Relaxed surfaces of TiNi4P2 (P42/mnm)

Miller indices refer to the conventional cell with roughly a = 6.8 Å, c = 3.5 Å. A slab's termination, or an adsorbate's site, needn't be the most stable one. Unless it was free, the lattice is the bulk crystal's, which may come from another functional.

A (211) slab (40 Ni, 20 P and 10 Ti atoms), relaxed in r2SCAN:
70
Lattice="7.6375 0 0 -3.2202 9.2116 0 0 0 25.3986" pbc="T T F"
Ni 1.692 8.961 7.428
P 3.87 1.669 7.456
P 0.164 1.33 7.807
Ni 1.932 2.524 7.91
Ni 3.031 6.687 7.95
Ni -0.358 3.454 8.18
Ni 1.516 4.949 8.195
P 0.927 7.129 8.214
Ni -0.792 5.846 8.27
Ti 4.264 4.139 8.366
Ti -0.965 8.937 8.361
P 5.022 6.884 8.611
Ni 5.733 1.68 8.654
Ni 3.875 8.798 8.794
Ni 3.408 1.757 9.688
P 2.213 3.658 9.783
Ni 1.543 8.815 9.843
P 6.062 3.412 10.018
Ni 0.232 4.6 10.277
Ni 0.031 7.053 10.337
Ti 0.581 1.712 10.394
Ni 5.571 5.586 10.364
Ti 2.787 6.382 10.395
Ni -2.301 8.044 10.569
P -0.439 9.195 10.852
Ni 4.068 3.823 10.972
P 3.364 8.971 11.009
Ni 5.425 1.667 11.178
Ni 1.777 3.874 11.943
P 0.669 5.819 12.056
Ni 3.11 1.758 12.167
P 4.535 5.516 12.347
Ni -1.297 6.731 12.489
Ti -1.011 3.822 12.699
Ni 4.003 7.659 12.653
Ti 1.197 8.428 12.699
Ni -1.609 9.198 12.746
Ni 6.912 0.914 12.909
P 1.08 2.128 13.052
Ni 2.505 5.886 13.232
P 4.946 1.826 13.342
Ni 3.837 3.771 13.455
Ni 0.189 5.978 14.221
Ni 1.546 3.822 14.427
P -0.97 7.886 14.389
P 2.833 7.662 14.547
Ni -2.942 8.813 14.83
Ti 2.828 1.262 15.003
Ni 0.043 2.059 15.035
Ti 5.033 5.932 15.004
Ni 5.583 0.592 15.062
Ni 5.383 3.045 15.121
P -0.448 4.233 15.38
P 3.402 3.987 15.615
Ni 0.851 8.042 15.556
Ni 2.207 5.888 15.71
Ni -1.48 8.059 16.604
Ni -0.118 5.965 16.744
P 0.593 0.761 16.788
Ti 1.351 3.506 17.033
Ti 3.36 7.919 17.038
Ni 6.407 1.799 17.128
P 4.688 0.516 17.184
Ni 4.099 2.696 17.204
Ni 5.973 4.191 17.218
Ni 2.583 0.958 17.448
Ni 3.683 5.12 17.489
P -2.187 6.315 17.592
P 1.744 5.976 17.943
Ni 0.703 7.895 17.971

A (221) slab (48 Ni, 24 P and 12 Ti atoms, net moment 3.5 μB), relaxed in r2SCAN with the first 30 atoms held:
84
Lattice="9.5953 0 0 4.7977 8.4974 0 0 0 26.3592" pbc="T T F"
P 4.798 1.691 11.09
Ti 9.595 5.789 11.31
P 9.595 1.389 11.53
Ni 8.398 3.227 11.95
Ni 10.793 3.227 11.95
Ni 1.975 0.862 12.301
Ni 7.621 0.862 12.301
Ni 6.772 5.112 12.298
Ni 12.418 5.112 12.298
Ti 4.798 7.236 12.3
P 7.463 7.236 12.3
P 11.727 7.236 12.3
Ni 3.6 2.748 12.65
Ni 5.995 2.748 12.65
P 4.798 4.585 13.07
Ti 4.798 0.186 13.29
P 9.595 4.284 13.51
Ni 8.398 6.121 13.93
Ni 10.793 6.121 13.93
P 2.666 1.633 14.28
P 6.93 1.633 14.28
Ti 9.595 1.633 14.28
Ni 7.621 3.756 14.281
Ni 11.57 3.756 14.281
Ni 6.772 8.007 14.278
Ni 12.418 8.007 14.278
Ni 3.6 5.642 14.63
Ni 5.995 5.642 14.63
P 4.798 7.479 15.049
Ti 4.798 3.08 15.27
P 4.798 4.043 7.738
Ti 4.798 8.428 7.774
Ni 3.582 5.915 8.117
Ni 6.013 5.915 8.117
P 1.991 1.479 8.202
P 7.604 1.479 8.202
Ni 2.749 3.543 8.298
Ni 6.846 3.543 8.298
Ni 7.527 7.908 8.317
Ni 11.664 7.908 8.317
Ti 4.798 1.552 8.577
Ni 8.392 5.523 8.729
Ni 10.798 5.523 8.729
P 9.595 7.381 8.86
Ti 9.595 2.888 9.352
P 4.798 6.919 9.674
Ni 1.206 0.31 10.022
Ni 8.389 0.31 10.022
Ni 2.793 2.197 10.303
Ni 6.802 2.197 10.303
Ti 4.798 4.331 10.311
P 7.475 4.33 10.281
P 11.715 4.33 10.281
Ni 6.812 6.472 10.351
Ni 12.378 6.472 10.351
Ni 8.41 8.326 10.626
Ni 10.78 8.326 10.626
P 9.595 7.228 15.435
Ni 3.611 0.564 15.945
Ni 5.984 0.564 15.945
Ni 1.939 2.38 16.222
Ni 7.657 2.38 16.222
Ni 7.622 6.666 16.215
Ni 11.569 6.666 16.215
P 2.655 4.534 16.281
P 6.94 4.534 16.281
Ti 9.595 4.518 16.27
Ni 1.205 0.039 16.613
Ni 8.39 0.039 16.613
P 9.595 1.81 17.141
Ti 4.798 5.97 17.195
P 4.798 1.533 17.71
Ni 3.598 3.391 17.821
Ni 5.997 3.391 17.821
Ti 9.595 7.342 17.994
Ni 2.757 1.031 18.224
Ni 6.838 1.031 18.224
Ni 7.557 5.351 18.249
Ni 11.634 5.351 18.249
P 6.961 7.417 18.255
P 12.23 7.417 18.255
Ni 8.362 3.072 18.413
Ni 10.829 3.072 18.413
P 9.595 4.877 18.849

A (110) slab (48 Ni, 24 P and 12 Ti atoms, net moment 8.2 μB), relaxed in r2SCAN:
84
Lattice="7.0134 0 0 3.5067 9.5953 0 0 0 29.6265" pbc="T T F"
P 7.011 0.54 7.458
P 7.011 9.066 7.458
Ni 2.171 1.162 8.067
Ni 4.837 1.162 8.067
Ni 4.837 8.445 8.067
Ni 9.185 8.445 8.067
Ni 7.011 2.296 8.702
Ni 7.011 7.311 8.702
Ni 3.504 3.454 8.802
Ni 3.504 6.152 8.802
P 1.827 2.28 9.881
P 5.181 2.28 9.881
P 5.181 7.326 9.881
P 8.841 7.326 9.881
Ti 3.504 0.044 10.064
Ti 3.504 9.562 10.064
Ti 1.858 4.803 10.302
Ti 5.15 4.803 10.302
Ni 7.011 2.879 11.066
Ni 7.011 6.727 11.066
Ni 3.504 2.819 11.217
Ni 3.504 6.787 11.217
Ni 1.734 1.21 11.85
Ni 5.274 1.21 11.85
Ni 5.274 8.397 11.85
Ni 8.748 8.397 11.85
P 7.011 4.803 12.152
P 3.504 4.803 12.253
P 3.504 0.016 12.65
P 3.504 9.591 12.65
Ni 1.724 3.591 12.826
Ni 5.285 3.591 12.826
Ni 5.285 6.015 12.826
Ni 8.737 6.015 12.826
Ni 3.504 1.961 13.591
Ni 7.011 1.958 13.563
Ni 3.504 7.645 13.591
Ni 7.011 7.648 13.563
Ti 1.751 0.005 14.787
Ti 5.258 0.005 14.787
P 1.751 2.633 14.787
P 5.258 2.633 14.787
Ti 3.504 4.803 14.78
Ti 7.011 4.803 14.795
P 5.258 6.973 14.787
P 8.764 6.973 14.787
Ni 3.504 1.958 16.012
Ni 7.011 1.961 15.983
Ni 3.504 7.648 16.012
Ni 7.011 7.645 15.983
Ni 1.778 3.591 16.749
Ni 5.23 3.591 16.749
Ni 5.23 6.015 16.749
Ni 8.792 6.015 16.749
P 7.011 0.016 16.925
P 7.011 9.591 16.925
P 7.011 4.803 17.322
P 3.504 4.803 17.422
Ni 1.768 1.21 17.724
Ni 5.241 1.21 17.724
Ni 5.241 8.397 17.724
Ni 8.781 8.397 17.724
Ni 7.011 2.819 18.358
Ni 7.011 6.787 18.358
Ni 3.504 2.879 18.508
Ni 3.504 6.727 18.508
Ti 5.365 4.803 19.273
Ti 8.657 4.803 19.273
Ti 7.011 0.044 19.511
Ti 7.011 9.562 19.511
P 1.675 2.28 19.693
P 5.334 2.28 19.693
P 5.334 7.326 19.693
P 8.688 7.326 19.693
Ni 7.011 3.454 20.773
Ni 7.011 6.152 20.773
Ni 3.504 2.296 20.873
Ni 3.504 7.311 20.873
Ni 1.33 1.162 21.507
Ni 5.678 1.162 21.507
Ni 5.678 8.445 21.507
Ni 8.344 8.445 21.507
P 3.504 0.54 22.117
P 3.504 9.066 22.117

A (201) slab (40 Ni, 20 P and 10 Ti atoms, net moment 1.5 μB), relaxed in r2SCAN:
70
Lattice="6.7849 0 0 0 9.7582 0 0 0 26.4617" pbc="T T F"
P 5.352 0.308 7.543
Ni 6.233 5.455 7.523
Ni 5.654 7.913 7.48
P 1.373 4.769 7.937
Ti 6.664 2.548 8.103
Ni 1.109 7.098 8.188
Ni 0.599 9.472 8.176
Ni 3.997 1.688 8.548
Ni 4.582 4.156 8.65
P 4.753 6.399 8.712
P 1.943 1.181 8.958
Ti 3.47 8.722 9.108
Ni 2.294 3.34 9.28
Ni 2.777 5.788 9.317
Ni 5.668 0.517 9.819
Ni 6.242 7.859 9.821
P 5.201 2.687 10.119
Ti 0.018 5.027 10.207
P 1.528 7.355 10.311
Ni 0.571 2.218 10.558
Ni 1.186 9.559 10.559
Ni 4.523 6.644 10.937
Ni 3.915 4.233 11.05
P 4.92 8.834 11.305
Ti 3.377 1.416 11.408
P 1.866 3.729 11.518
Ni 2.236 5.912 11.801
Ni 2.849 8.358 11.796
Ni 6.245 0.62 12.226
Ni 5.656 3.078 12.238
P 5.297 5.265 12.472
Ti 0.019 7.551 12.599
P 1.511 0.108 12.753
Ni 1.164 2.296 13.006
Ni 0.562 4.741 13.053
Ni 3.954 6.762 13.409
Ni 4.557 9.207 13.456
P 4.903 1.637 13.709
Ti 3.412 3.952 13.863
P 1.905 6.238 13.99
Ni 2.853 1.124 14.236
Ni 2.263 8.425 14.223
Ni 6.241 3.145 14.666
Ni 5.628 5.591 14.661
P 5.258 7.774 14.944
Ti 6.769 0.329 15.053
P 1.527 2.669 15.157
Ni 0.523 7.271 15.411
Ni 1.131 4.859 15.525
Ni 4.578 1.944 15.902
Ni 3.963 9.285 15.903
P 4.92 4.148 16.15
Ti 3.41 6.476 16.254
P 1.808 8.816 16.342
Ni 2.275 1.228 16.643
Ni 2.849 3.645 16.641
Ni 6.17 5.715 17.145
Ni 5.687 8.163 17.182
Ti 0.078 2.782 17.354
P 5.335 0.564 17.503
P 1.361 5.104 17.749
Ni 1.189 7.347 17.812
Ni 0.605 0.057 17.914
Ni 3.992 2.031 18.286
Ni 4.501 4.405 18.274
Ti 3.271 8.955 18.359
P 4.765 6.734 18.525
P 1.959 1.437 18.919
Ni 2.841 6.049 18.938
Ni 2.261 3.59 18.982

A (311) slab (48 Ni, 24 P and 12 Ti atoms, net moment 0.7 μB), relaxed in r2SCAN with the first 30 atoms held:
84
Lattice="7.6375 0 0 2.8073 11.5489 0 0 0 25.1029" pbc="T T F"
Ni 2.49 7.709 10.432
P 1.133 3.984 11.01
Ni 1.619 1.805 11.079
Ni 6.943 2.787 11.051
Ni 3.828 5.674 11.053
P 6.69 9.898 11.112
Ti 4.417 1.056 11.214
Ni 7.215 0.306 11.348
P 4.952 3.762 11.316
Ni 7.814 7.986 11.374
P 2.872 9.677 11.417
Ni 4.699 10.873 11.377
Ni 1.514 5.951 11.996
Ti 5.016 8.091 12.129
Ni 8.518 10.23 12.262
P 7.16 6.505 12.841
P 2.273 0.87 12.942
Ni 7.647 4.326 12.909
Ni 5.333 5.308 12.881
Ni 2.218 8.195 12.884
Ti 2.807 3.577 13.044
P 3.342 6.283 13.146
P 6.092 0.649 13.248
Ni 7.919 1.845 13.207
Ni 5.605 2.827 13.179
Ni 6.204 10.507 13.205
Ni 7.542 8.472 13.826
Ti 3.406 10.612 13.959
Ni 4.1 1.202 14.093
P 5.55 9.026 14.671
P 2.304 4.9 7.402
Ni 5.366 9.278 7.42
P 7.121 10.575 7.359
Ni 7.785 8.5 7.494
Ni 9.234 11.184 7.533
Ni 8.048 5.914 7.643
P 3.279 9.87 7.556
Ni 3.317 3.038 7.786
Ni 5.803 6.866 7.796
Ti 2.815 7.405 7.844
P 6.281 4.677 7.873
Ni 4.612 0.951 8.416
Ni 4.195 5.191 8.555
Ti 8.261 3.209 8.666
Ni 0.789 0.182 9.009
P 2.581 1.475 9.073
Ni 5.456 3.13 9.157
P 6.566 1.231 9.34
P 8.288 7.359 9.267
Ni 5.944 10.852 9.257
Ni 4.026 9.316 9.549
Ti 8.795 9.998 9.548
Ni 1.838 5.473 9.559
P 4.553 7.141 9.617
Ni 6.348 8.421 9.552
Ni 3.141 3.414 10.18
Ti 6.638 5.568 10.282
Ni 3.75 7.802 14.671
Ni 8.211 10.719 14.701
P 8.281 3.41 14.807
Ti 8.88 6.062 14.83
Ni 6.07 6.829 14.774
Ni 1.838 1.518 15.025
P 4.353 3.18 14.995
Ni 6.259 4.376 14.999
Ni 3.921 5.361 15.042
P 9.417 8.841 14.967
Ti 6.643 1.529 15.725
Ni 5.903 11.01 15.725
Ni 2.408 3.802 16.132
Ti 7.367 8.639 16.432
Ni 4.33 9.353 16.48
P 3.868 11.531 16.529
Ni 3.951 1.726 16.576
Ni 9.713 10.341 16.564
P 6.583 5.815 16.763
Ni 4.783 6.987 16.827
Ni 2.442 7.853 16.773
P 7.789 11.336 16.837
Ni 7.597 3.757 16.877
Ti 4.922 4.046 17.207
P 3.083 5.7 17.188
Ni 8.611 6.061 17.204
Ni 1.412 1.928 17.297
